Relaxed structures: amorphous SiO2/HfO2 with an oxide layer of 50% Pr and 50% V

Each slab has the added oxide between SiO2 below and HfO2 above. Learned potentials melted, quenched and relaxed it. DFT then relaxed only its middle, for up to 12 steps.

A slab (Hf24O112Pr4Si24V4), relaxed in r2SCAN:
168
Lattice="10.5 0 0 0 10.5 0 0 0 29" pbc="T T F"
O 7.79 6.24 5.046
O 10.41 6.859 5.037
O 4.939 6.402 5.098
O 6.233 4.165 5.271
O 9.533 4.225 5.377
O 2.525 7.428 5.421
O 0.733 9.463 5.408
O 2.498 0.951 5.586
Si 6.339 5.727 5.601
Si 9.263 5.832 5.629
O 10.414 1.648 5.693
O 7.831 2.153 5.668
O 5.089 1.95 5.83
Si 0.988 7.881 5.757
Si 1.001 0.464 6.034
Si 6.422 2.822 6.139
Si 9.294 2.764 6.102
Si 3.802 6.824 6.213
Si 3.625 1.691 6.498
O 2.949 3.075 6.985
O 3.467 5.588 7.247
O 6.349 5.993 7.208
O 4.55 7.909 7.178
O 9.305 6.053 7.253
O 0.857 7.606 7.359
O 0.977 0.293 7.64
O 1.061 4.887 7.596
O 3.947 0.714 7.731
O 9.174 3.035 7.726
O 6.599 3.22 7.726
O 7.126 8.416 7.683
Si 2.572 4.368 7.859
Si 5.906 7.375 7.913
Si 0.24 6.236 7.989
O 9.079 9.995 8.372
O 6.504 0.295 8.476
Si 7.905 3.385 8.703
Si 7.565 9.588 8.702
Si 0.006 0.072 8.903
Si 4.982 0.54 8.934
O 2.976 4.358 9.416
O 5.562 7.287 9.502
O 10.25 1.514 9.581
O 0.099 6.161 9.606
O 8.081 4.662 9.736
O 4.597 9.677 9.698
O 4.818 1.843 9.896
O 7.693 2.369 10.01
O 0.669 9.649 10.069
O 2.235 1.796 10.226
O 7.197 9.109 10.266
Si 5.598 8.619 10.451
Si 0.715 2.078 10.732
O 0.393 3.668 10.872
Si 3.652 1.956 11.009
Si 7.689 3.647 11.029
Si 3.19 4.794 10.958
Si 0.318 5.318 10.996
O 4.373 5.789 11.347
O 1.885 5.651 11.427
O 6.248 4.02 11.617
O 3.478 3.398 11.75
Si 0.861 9.89 11.685
O 6.775 6.644 11.943
O 0.594 0.998 11.978
O 5.017 8.783 11.957
O 3.947 0.83 12.1
Si 5.75 5.471 12.147
O 10.01 5.948 12.233
O 2.341 9.311 12.184
O 8.691 3.556 12.286
O 10.397 8.908 12.496
Si 3.889 9.798 12.637
Pr 8.293 7.905 13.004
Pr 1.232 7.138 13.533
O 7.548 10.249 13.465
O 5.383 5.175 13.746
V 8.873 4.124 13.98
O 3.665 7.249 13.951
O 2.527 4.977 14.106
O 4.096 9.824 14.193
O 8.21 5.631 14.421
V 3.978 5.808 14.588
O 10.412 3.809 14.658
O 7.883 3.022 14.82
O 9.68 7.616 14.943
O 1.665 1.555 15.014
V 7.397 10.137 15.093
O 7.073 8.364 15.208
Hf 2.314 3.3 15.337
O 4.199 2.746 15.543
O 1.712 7.867 15.697
O 9.044 10.394 15.685
O 6.307 0.835 15.761
Pr 3.502 0.304 16.096
Hf 6.225 2.987 16.197
O 3.802 5.764 16.345
Hf 7.904 6.745 16.306
Pr 9.998 1.974 16.386
Hf 10.495 8.777 16.404
O 6.526 5.09 16.48
O 1.426 3.303 17.085
O 9.448 5.681 17.203
O 0.968 10.453 17.197
O 3.712 8.78 17.273
O 7.867 2.67 17.384
Hf 2.62 7.105 17.44
O 8.774 8.385 17.36
O 5.133 3.397 17.894
O 0.729 7.724 18.023
O 6.935 6.979 18.171
O 4.605 0.499 18.332
Hf 5.574 5.464 18.322
O 1.553 5.512 18.463
V 10.338 6.024 18.612
O 4.207 6.893 18.819
O 10.228 1.905 18.89
Hf 1.397 3.469 19.143
Hf 4.541 9.086 19.091
Hf 1.027 0.2 19.183
O 2.425 1.689 19.216
Hf 8.209 8.438 19.3
Hf 4.535 2.236 19.424
Hf 8.026 2.862 19.36
O 10.027 4.425 19.616
O 6.724 4.525 19.688
O 9.477 6.902 19.738
O 6.483 9.361 19.727
O 9.787 9.741 19.735
O 6.51 1.8 19.753
O 3.221 4.041 19.763
O 2.755 9.624 19.793
O 1.203 3.097 21.418
O 4.701 3.095 21.418
O 8.201 3.096 21.419
O 1.2 8.346 21.42
O 4.702 8.346 21.422
O 8.201 8.346 21.422
O 1.203 0.371 21.614
O 4.704 0.371 21.614
O 8.201 0.37 21.619
O 1.205 5.622 21.611
O 4.701 5.621 21.615
O 8.202 5.619 21.618
Hf 2.953 4.507 21.903
Hf 6.451 4.508 21.903
Hf 9.953 4.508 21.902
Hf 2.952 9.758 21.903
Hf 6.452 9.757 21.908
Hf 9.952 9.757 21.906
Hf 1.203 1.844 23.001
Hf 4.703 1.842 23.002
Hf 8.202 1.842 23.003
Hf 1.204 7.091 23.002
Hf 4.702 7.092 23.004
Hf 8.203 7.092 23.004
O 2.953 0.695 23.428
O 6.451 0.695 23.433
O 9.953 0.695 23.429
O 2.952 3.135 23.375
O 6.448 3.134 23.374
O 9.953 3.134 23.372
O 2.953 5.944 23.43
O 6.451 5.945 23.428
O 9.955 5.942 23.427
O 2.948 8.385 23.373
O 6.452 8.384 23.379
O 9.952 8.382 23.376

A slab (Hf24O112Pr4Si24V4), relaxed in r2SCAN:
168
Lattice="10.5 0 0 0 10.5 0 0 0 30" pbc="T T F"
O 7.074 5.351 5.436
O 8.519 3.264 5.507
O 4.987 6.878 5.596
O 9.658 9.838 5.627
O 0.181 1.954 5.775
O 0.359 4.674 5.787
O 10.15 7.222 5.798
O 5.812 2.971 5.874
O 3.707 4.437 5.91
O 2.232 6.563 5.866
O 7.643 7.976 5.876
Si 7.146 3.866 6.104
Si 6.57 6.749 6.086
Si 9.993 3.36 6.198
Si 3.713 6.039 6.258
Si 9.18 8.419 6.303
Si 0.029 0.477 6.427
Si 0.732 6.16 6.367
O 3.584 1.677 6.519
Si 4.358 3.107 6.608
O 1.559 10.446 6.635
Si 2.772 0.63 7.477
O 7.267 3.893 7.729
O 6.54 6.491 7.675
O 9.819 3.483 7.81
O 9.779 0.637 7.871
O 3.912 6.239 7.862
O 9.44 8.628 7.922
O 0.684 6.24 7.997
O 3.672 9.899 8.079
O 4.418 3.445 8.178
O 2.139 1.494 8.706
Si 8.556 4.02 8.684
Si 5.299 6.483 8.686
Si 9.726 9.904 8.948
O 8.817 5.601 9.007
O 5.25 7.998 9.303
Si 10.33 6.186 9.403
Si 4.215 9.238 9.427
Si 4.392 3.953 9.697
O 5.38 5.266 9.781
O 8.363 9.796 9.805
O 0.539 10.204 9.867
O 4.884 0.058 10.13
Si 1.34 1.125 10.098
O 8.413 3.2 10.07
O 2.939 4.331 10.221
O 2.907 8.704 10.181
O 10.239 7.591 10.258
O 0.614 5.227 10.462
O 0.206 2.115 10.714
O 4.808 2.708 10.712
O 2.604 1.107 11.132
Si 4.228 1.212 11.054
Si 9.182 2.391 11.248
Si 2.012 5.103 11.323
Si 8.142 9.974 11.381
O 8.354 1.044 11.592
O 2.805 6.526 11.601
Si 2.814 8.141 11.705
Si 10.396 7.906 11.889
O 6.709 9.503 11.953
O 1.348 8.602 12.225
O 9.236 9.081 12.217
O 4.16 8.823 12.357
O 4.782 0.88 12.546
O 9.073 3.075 12.723
O 1.895 4.321 12.713
O 10.104 6.667 12.804
Si 5.34 9.841 12.832
Pr 4.573 3.56 13.807
O 6.703 2.429 14.113
Si 8.318 2.353 14.109
O 6.237 5.125 14.176
Pr 0.034 4.882 14.269
O 5.891 9.783 14.323
O 8.716 0.79 14.504
O 3.627 7.756 14.555
Pr 8.075 8.84 14.651
O 8.578 6.384 15.072
O 9.195 3.165 15.21
O 3.89 2.101 15.41
O 3.54 4.851 15.425
V 6.996 5.888 15.467
O 1.346 6.469 15.468
O 6.254 7.486 15.574
V 4.464 7.924 15.89
Pr 5.808 0.958 16.157
O 0.786 1.173 16.19
O 1.272 4.029 16.41
V 2.369 5.59 16.401
O 4.287 9.529 16.542
Hf 9.328 1.186 16.582
O 7.95 9.883 16.623
Hf 2.373 2.131 16.713
O 7.588 2.136 16.947
O 6.868 5.119 16.957
O 3.726 6.883 17.03
O 3.107 0.814 18.119
O 9.667 2.651 18.143
O 1.842 5.756 18.212
Hf 7.675 3.693 18.273
O 1.798 9.021 18.258
O 9.589 0.081 18.41
O 9.328 5.191 18.435
O 5.892 8.159 18.446
O 5.907 0.21 18.473
O 2.373 3.13 18.474
O 5.801 3.072 18.497
O 9.428 8.133 18.489
Hf 4.142 9.509 18.64
Hf 0.588 4.083 18.706
Hf 7.607 9.322 18.733
V 0.4 9.127 19.109
Hf 5.84 1.726 19.943
Hf 9.242 6.577 19.882
O 3.855 7.941 19.895
Hf 9.48 1.449 19.957
Hf 2.615 1.722 19.986
O 7.794 2.59 20.03
Hf 2.466 6.538 19.972
Hf 5.827 6.723 19.971
O 7.383 5.346 20.136
O 0.645 2.588 20.221
O 0.633 7.802 20.223
O 7.611 7.83 20.203
O 0.64 10.438 20.339
O 7.752 0.033 20.35
O 4.085 0.086 20.374
O 0.613 5.288 20.398
O 4.151 5.478 20.356
O 4.173 2.652 20.528
O 2.365 1.188 22.042
O 5.87 1.184 22.042
O 9.368 1.187 22.045
O 2.365 6.438 22.044
O 5.87 6.435 22.039
O 9.371 6.436 22.039
O 2.368 3.909 22.238
O 5.868 3.907 22.232
O 9.369 3.908 22.241
O 2.367 9.16 22.241
O 5.869 9.156 22.235
O 9.367 9.159 22.236
Hf 0.619 5.024 22.527
Hf 4.118 5.023 22.523
Hf 7.619 5.022 22.522
Hf 0.616 10.274 22.527
Hf 4.119 10.272 22.524
Hf 7.618 10.274 22.526
Hf 2.368 2.436 23.628
Hf 5.868 2.437 23.625
Hf 9.367 2.436 23.631
Hf 2.367 7.687 23.629
Hf 5.869 7.685 23.625
Hf 9.367 7.685 23.625
O 0.618 1.142 24.002
O 4.117 1.14 23.996
O 7.618 1.141 24.001
O 4.119 3.582 24.05
O 0.616 6.391 24.002
O 4.12 6.389 23.997
O 7.619 6.391 23.995
O 0.619 3.584 24.055
O 7.614 3.584 24.052
O 0.615 8.834 24.053
O 4.119 8.831 24.051
O 7.617 8.833 24.052

A slab (Hf24O112Pr4Si24V4), relaxed in r2SCAN:
168
Lattice="10.5 0 0 0 10.5 0 0 0 29" pbc="T T F"
O 1.726 0.815 5.088
O 8.563 4.352 5.141
O 8.873 7.211 5.221
O 9.904 9.843 5.209
O 4.494 1.259 5.287
O 7.326 1.817 5.412
O 9.898 2.016 5.446
O 2.766 3.223 5.469
Si 0.227 0.651 5.75
O 5.592 3.574 5.693
Si 2.967 1.622 5.78
Si 8.563 2.838 5.827
Si 8.208 5.837 5.797
O 6.58 5.995 5.75
Si 5.797 2.002 5.955
O 1.761 5.754 5.974
Si 9.53 8.482 6.036
Si 2.728 4.519 6.423
Si 5.654 4.928 6.558
O 0.451 7.987 6.59
O 4.114 5.325 6.684
Si 1.43 6.865 7.125
O 8.553 8.902 7.25
O 0.432 0.506 7.366
O 2.876 1.287 7.374
O 8.455 3.114 7.441
O 8.64 5.703 7.368
O 5.712 1.647 7.525
O 2.188 3.916 7.838
O 2.737 7.598 7.755
O 6.353 4.644 8.005
Si 7.969 4.474 8.215
Si 1.719 0.686 8.349
O 0.811 6.047 8.377
Si 8.082 9.222 8.747
O 6.681 10.021 8.668
Si 5.928 0.932 8.945
O 2.132 9.78 8.924
Si 1.562 4.758 9.085
Si 2.581 8.285 9.238
O 0.963 1.453 9.547
O 9.128 10.364 9.468
O 4.566 0.516 9.723
O 8.245 4.316 9.746
O 8.135 7.905 9.675
O 0.421 4.035 9.914
O 6.603 1.952 9.998
O 2.861 4.986 10.025
Si 10.048 0.99 10.225
O 1.489 7.646 10.248
O 3.854 8.546 10.223
O 9.279 2.309 10.768
Si 9.541 4.171 10.761
Si 4.022 10.052 10.878
O 9.478 5.873 11
Si 8.711 7.266 11.066
O 4.656 3.274 11.223
Si 6.113 2.616 11.415
Si 3.584 4.514 11.42
O 2.761 0.386 11.482
O 0.036 0.344 11.674
O 9.885 8.206 11.706
Si 0.916 7.716 11.76
O 4.297 5.807 12.013
O 7.218 3.499 12.14
O 7.479 7.342 12.105
O 4.91 9.591 12.174
Si 1.467 0.052 12.402
O 2.425 3.966 12.419
O 9.977 3.982 12.424
O 6.208 1.265 12.497
O 1.392 6.458 12.638
O 1.707 8.914 12.585
Pr 8.67 2.106 13.12
Pr 3.911 7.5 13.292
Hf 0.995 4.676 13.514
V 5.947 10.318 13.547
Si 7.229 7.24 13.698
O 1.355 0.738 13.828
O 6.421 5.883 13.999
O 6.145 8.466 14.027
O 7.76 0.016 14.281
O 4.872 0.234 14.637
O 8.581 7.35 14.564
O 1.871 3.418 14.925
O 9.772 3.192 15.034
O 3.895 5.872 15.176
O 0.801 6 15.235
O 7.189 3.332 15.295
O 2.673 8.366 15.438
O 4.553 3.25 15.579
Hf 5.677 5.037 15.61
V 8.422 10.22 15.912
Pr 1.706 10.373 15.873
O 9.906 9.24 16.021
Hf 9.752 6.986 16.124
V 2.976 3.317 16.15
V 8.58 3.375 16.201
O 8.802 1.255 16.431
Hf 2.494 6.666 16.431
O 8.714 5.113 16.489
O 6.44 6.734 16.579
O 7.207 9.56 16.875
O 2.587 1.954 17.155
O 2.635 4.582 17.338
Hf 5.71 8.281 17.634
O 5.788 4.616 17.685
O 0.9 6.962 17.674
O 3.913 7.227 17.828
O 8.934 7.1 17.943
O 7.903 3.26 18.063
O 1.473 10.053 18.174
Hf 7.532 5.697 18.301
O 4.567 9.87 18.347
O 0.165 3.12 18.47
Hf 2.044 3.184 18.959
Hf 5.979 3.079 19.199
O 6.375 7.305 19.154
O 4.062 3.428 19.355
Hf 3.009 10.063 19.44
Hf 10.492 6.567 19.452
O 9.177 5.089 19.606
Pr 4.281 5.849 19.627
Hf 0.033 9.87 19.627
O 9.567 0.989 19.654
Hf 9.109 2.881 19.664
O 2.135 1.327 20.004
O 7.134 1.735 20.041
O 6.641 4.756 20.032
O 1.8 5.023 19.955
O 9.594 8.26 20.002
O 1.907 8.475 20.076
O 0.39 3.105 21.643
O 5.64 3.105 21.649
O 0.388 6.607 21.644
O 5.638 6.608 21.649
O 0.387 10.105 21.644
O 5.636 10.106 21.65
O 2.919 3.106 21.842
O 8.167 3.107 21.846
O 2.917 6.606 21.843
O 8.165 6.609 21.847
O 2.915 10.106 21.843
O 8.165 10.107 21.846
Hf 1.804 1.357 22.127
Hf 7.054 1.357 22.134
Hf 1.806 4.854 22.127
Hf 7.055 4.857 22.133
Hf 1.803 8.356 22.127
Hf 7.052 8.357 22.136
Hf 4.39 3.105 23.233
Hf 9.643 3.106 23.231
Hf 4.388 6.605 23.233
Hf 9.641 6.607 23.23
Hf 4.387 10.106 23.234
Hf 9.641 10.106 23.23
O 0.436 1.357 23.598
O 5.685 1.356 23.606
O 0.437 4.854 23.598
O 5.685 4.855 23.603
O 0.436 8.357 23.601
O 5.684 8.356 23.608
O 3.243 1.357 23.656
O 8.495 1.357 23.659
O 3.244 4.856 23.657
O 8.497 4.859 23.658
O 3.243 8.356 23.655
O 8.496 8.358 23.659

A slab (Hf24O112Pr4Si24V4), relaxed in r2SCAN:
168
Lattice="10.5 0 0 0 10.5 0 0 0 30" pbc="T T F"
O 9.453 1.031 5.471
O 2.692 1.472 5.483
O 0.976 9.902 5.463
O 3.265 4.152 5.706
O 4.354 6.725 5.729
O 9.105 8.671 5.67
O 3.424 9.337 5.656
O 8.498 3.562 5.853
Si 9.963 10.041 5.982
O 0.69 3.065 6.101
O 5.934 4.643 6.141
Si 2.359 10.477 6.078
Si 2.338 2.895 6.234
O 8.193 6.123 6.196
Si 9.647 2.476 6.266
Si 4.397 5.188 6.344
Si 4.208 8.184 6.476
Si 7.524 4.675 6.581
Si 8.807 7.499 6.803
O 5.645 8.907 6.755
O 9.979 10.101 7.605
O 2.252 0.192 7.71
O 10.143 7.243 7.666
O 9.347 2.107 7.829
O 2.799 2.696 7.79
O 3.351 7.867 7.829
O 3.961 5.355 7.912
O 7.769 8.031 7.91
Si 6.704 9.219 7.94
O 7.481 0.161 7.956
O 7.533 4.379 8.167
Si 9.003 0.622 8.386
Si 2.952 1.328 8.655
Si 3.072 6.487 8.665
O 1.5 6.109 8.798
O 4.458 0.77 8.918
Si 0.004 6.687 9.125
O 5.869 8.681 9.262
O 9.516 5.471 9.518
Si 8.122 4.669 9.635
O 9.199 0.403 9.948
O 2.204 1.644 10.033
O 3.821 6.911 10.059
O 10.373 7.84 10.254
Si 5.038 0.361 10.43
O 8.36 3.26 10.366
Si 4.884 8.085 10.404
O 7.043 5.523 10.516
O 6.668 0.269 10.67
O 4.289 9.484 10.946
Si 8.207 0.227 11.215
O 0.287 2.918 11.312
Si 1.786 2.275 11.492
O 4.577 1.398 11.572
Si 9.236 2.91 11.694
O 5.703 7.43 11.684
Si 9.894 8.165 11.791
O 8.495 9.21 11.845
O 2.787 3.51 11.924
Si 6.197 5.85 11.852
O 5.037 4.781 12.093
O 8.654 1.454 12.183
O 9.391 6.73 12.366
O 1.773 1.157 12.607
O 0.488 8.833 12.684
O 8.916 4.09 12.767
Si 3.91 3.983 12.987
Si 4.777 1.089 13.168
O 7.113 6.002 13.193
Si 8.72 5.61 13.314
O 6.305 0.65 13.582
O 4.651 2.655 13.753
Pr 6.573 8.805 13.876
O 3.891 10.49 13.951
O 3.363 4.838 14.201
Pr 1.576 10.095 14.166
O 10.205 1.051 14.804
O 9.13 5.693 14.837
O 4.973 7.721 15.016
O 2.328 8.052 15.363
O 8.156 8.066 15.411
O 0.391 3.823 15.451
Pr 6.196 1.922 15.759
V 0.307 2.125 15.899
O 7.478 3.715 15.933
V 3.748 7.851 16.13
O 1.89 1.787 16.246
O 7.039 10.243 16.199
Pr 2.81 4.172 16.258
Hf 9.106 4.522 16.398
V 8.168 9.096 16.721
O 4.504 2.785 17.013
O 9.713 9.746 17.046
O 3.973 9.263 17.104
O 9.658 2.571 17.192
O 3.715 6.373 17.169
O 9.473 6.27 17.552
O 7.85 8.548 18.412
O 5.784 0.931 18.785
O 3.163 4.318 18.788
O 3.26 0.961 18.886
O 8.537 4.31 18.852
O 5.754 4.45 18.901
O 0.454 4.551 18.851
Hf 4.482 9.823 18.944
O 0.462 0.881 18.996
O 8.457 0.916 18.964
O 5.339 7.865 18.998
Hf 4.433 2.642 19.059
Hf 4.478 6.011 19.067
O 0.074 7.795 19.14
V 9.765 5.943 19.151
Hf 9.64 9.719 19.172
Hf 9.637 2.551 19.255
O 2.879 9.358 20.125
O 8.282 6.32 20.202
O 2.905 6.32 20.304
Hf 6.94 7.987 20.308
Hf 1.878 0.875 20.371
Hf 7.053 0.912 20.412
Hf 1.838 4.382 20.384
Hf 7.103 4.428 20.382
Hf 1.564 7.872 20.473
O 2.954 2.668 20.64
O 8.195 2.678 20.706
O 8.217 9.577 20.682
O 0.461 2.717 20.834
O 5.697 2.657 20.806
O 5.66 9.711 20.791
O 0.399 6.037 20.863
O 5.764 6.134 20.854
O 0.465 9.677 20.891
O 1.592 0.909 22.515
O 6.843 0.908 22.516
O 1.592 4.403 22.512
O 6.841 4.405 22.517
O 1.59 7.908 22.51
O 6.84 7.906 22.515
O 4.314 0.904 22.704
O 9.564 0.912 22.711
O 4.314 4.401 22.709
O 9.562 4.407 22.708
O 4.312 7.902 22.707
O 9.563 7.908 22.71
Hf 0.182 2.659 22.999
Hf 5.432 2.653 22.997
Hf 0.177 6.157 22.994
Hf 5.428 6.153 22.998
Hf 0.178 9.659 22.997
Hf 5.429 9.654 22.997
Hf 2.846 0.903 24.098
Hf 8.095 0.908 24.102
Hf 2.843 4.401 24.098
Hf 8.094 4.405 24.101
Hf 2.841 7.902 24.095
Hf 8.091 7.906 24.1
O 3.993 2.65 24.523
O 1.551 2.657 24.474
O 6.8 2.656 24.474
O 9.243 2.659 24.527
O 1.547 6.158 24.465
O 3.988 6.151 24.522
O 6.796 6.159 24.473
O 9.239 6.155 24.523
O 1.548 9.654 24.47
O 3.99 9.653 24.519
O 6.798 9.657 24.472
O 9.24 9.658 24.522

A slab (Hf24O112Pr4Si24V4), relaxed in r2SCAN:
168
Lattice="10.5 0 0 0 10.5 0 0 0 30" pbc="T T F"
O 9.097 1.572 5.4
O 8.231 4.339 5.489
O 7.171 6.848 5.49
O 8.261 9.441 5.546
O 0.413 10.182 5.789
Si 9.341 0.075 6.051
O 3.192 10.084 6.141
Si 8.939 3.014 6.192
O 5.529 4.785 6.161
Si 7.1 5.345 6.171
Si 7.196 8.347 6.178
O 5.653 8.899 6.196
O 5.599 0.946 6.375
O 2.897 3.779 6.613
O 10.487 3.394 6.703
Si 4.717 10.113 6.761
Si 1.708 10.411 6.773
O 1.726 1.472 7.212
O 7.702 2.66 7.216
Si 4.393 4.19 7.219
Si 1.526 3.075 7.277
Si 6.295 1.896 7.513
O 9.164 0.213 7.669
O 7.541 5.536 7.73
O 7.702 8.119 7.707
O 5.116 2.912 7.915
O 1.435 9.415 8.029
O 4.487 10.1 8.37
O 4.138 5.215 8.452
O 6.744 0.899 8.704
Si 7.386 6.855 8.674
O 1.603 3.578 8.81
Si 8.28 0.438 8.989
Si 2.979 9.318 8.977
O 5.848 6.997 9.173
O 3.091 7.724 9.267
Si 5.239 5.529 9.635
O 10.085 5.038 9.677
O 6.315 4.327 9.845
O 8.352 2.141 9.909
O 8.289 6.791 9.998
Si 0.962 4.308 10.082
O 8.726 10.02 10.185
O 2.829 10.067 10.384
O 1.926 5.519 10.458
Si 7.388 3.284 10.63
Si 2.978 6.706 10.56
Si 9.121 5.665 10.812
O 4.372 5.952 10.919
O 0.631 3.328 11.324
O 8.285 4.416 11.4
O 6.397 2.608 11.731
Si 3.225 0.228 11.808
O 2.522 7.633 11.759
Si 8.899 10.385 11.783
O 4.816 0.498 11.906
O 2.325 1.546 11.868
O 9.91 6.41 12.025
O 10.183 0.858 12.071
Si 0.842 2.061 12.309
O 9.147 8.911 12.345
O 7.482 0.371 12.392
Si 6.12 1.243 12.534
Si 9.849 7.659 13.04
O 2.744 9.81 13.09
Si 2.404 8.191 13.241
O 0.778 8.246 13.574
O 0.88 2.315 13.879
O 5.823 1.502 14.126
O 9.069 7.267 14.409
O 3.128 7.416 14.38
O 6.084 7.22 14.927
O 3.891 3.768 15.004
O 8.836 10.008 14.962
Pr 0.842 0.138 15.071
V 5.238 2.862 15.267
O 6.64 3.796 15.324
O 9.493 4.079 15.531
V 8.906 8.484 15.689
O 2.968 1.196 15.787
Pr 1.58 3.454 15.986
Pr 6.975 0.346 16.441
O 0.221 1.72 16.52
V 8.207 3.963 16.479
V 6.311 6.858 16.456
O 7.589 5.738 16.599
Pr 2.585 7.141 16.576
O 7.492 8.507 16.642
O 10.287 8.687 16.623
O 2.231 9.435 16.57
Si 3.414 0.016 16.789
O 5.262 2.094 16.802
O 4.819 9.629 16.778
O 0.961 5.547 16.888
O 4.827 5.993 16.883
O 8.152 2.266 16.95
O 8.938 4.179 18.19
O 8.759 0.091 18.322
Hf 9.98 1.956 18.346
O 3.519 0.502 18.386
O 0.899 3.529 18.548
O 3.652 3.867 18.519
O 9.091 7.279 18.612
O 6.238 7.405 18.581
O 1.111 7.488 18.634
O 0.752 0.353 18.744
O 6.133 0.399 18.711
O 6.2 3.905 18.7
Hf 10.384 5.666 18.664
O 3.746 7.423 18.663
Hf 4.939 2.232 18.949
Hf 10.164 9.061 18.901
Hf 4.883 5.563 18.965
Hf 4.948 9.111 18.974
O 8.683 2.131 20.001
Hf 7.607 0.347 20.126
Hf 2.235 3.776 20.101
Hf 7.637 3.897 20.132
Hf 7.671 7.286 20.12
Hf 2.186 0.445 20.16
Hf 2.366 7.41 20.197
O 3.482 2.09 20.345
O 8.76 5.535 20.337
O 3.468 9.244 20.33
O 0.949 5.573 20.436
O 3.436 5.592 20.37
O 8.736 9.099 20.377
O 6.205 2.123 20.598
O 6.211 5.664 20.577
O 0.937 9.092 20.604
O 6.212 9.101 20.57
O 0.971 2.102 20.659
O 2.096 0.357 22.251
O 7.348 0.364 22.257
O 2.099 3.861 22.252
O 7.349 3.855 22.257
O 2.098 7.359 22.256
O 7.347 7.359 22.256
O 4.82 0.36 22.446
O 10.069 0.358 22.446
O 4.821 3.858 22.45
O 10.071 3.86 22.448
O 10.069 7.359 22.45
O 4.822 7.358 22.451
Hf 0.685 2.109 22.732
Hf 5.938 2.109 22.743
Hf 0.686 5.61 22.738
Hf 5.935 5.608 22.74
Hf 0.685 9.109 22.736
Hf 5.935 9.11 22.738
Hf 3.349 0.357 23.836
Hf 8.601 0.358 23.841
Hf 3.349 3.857 23.838
Hf 8.601 3.858 23.841
Hf 3.35 7.357 23.84
Hf 8.6 7.358 23.84
O 2.055 2.11 24.206
O 7.306 2.112 24.22
O 2.055 5.609 24.213
O 7.306 5.61 24.213
O 2.055 9.113 24.211
O 7.305 9.112 24.211
O 4.496 2.106 24.265
O 9.749 2.108 24.261
O 4.496 5.607 24.264
O 9.747 5.609 24.264
O 4.496 9.108 24.262
O 9.747 9.109 24.264
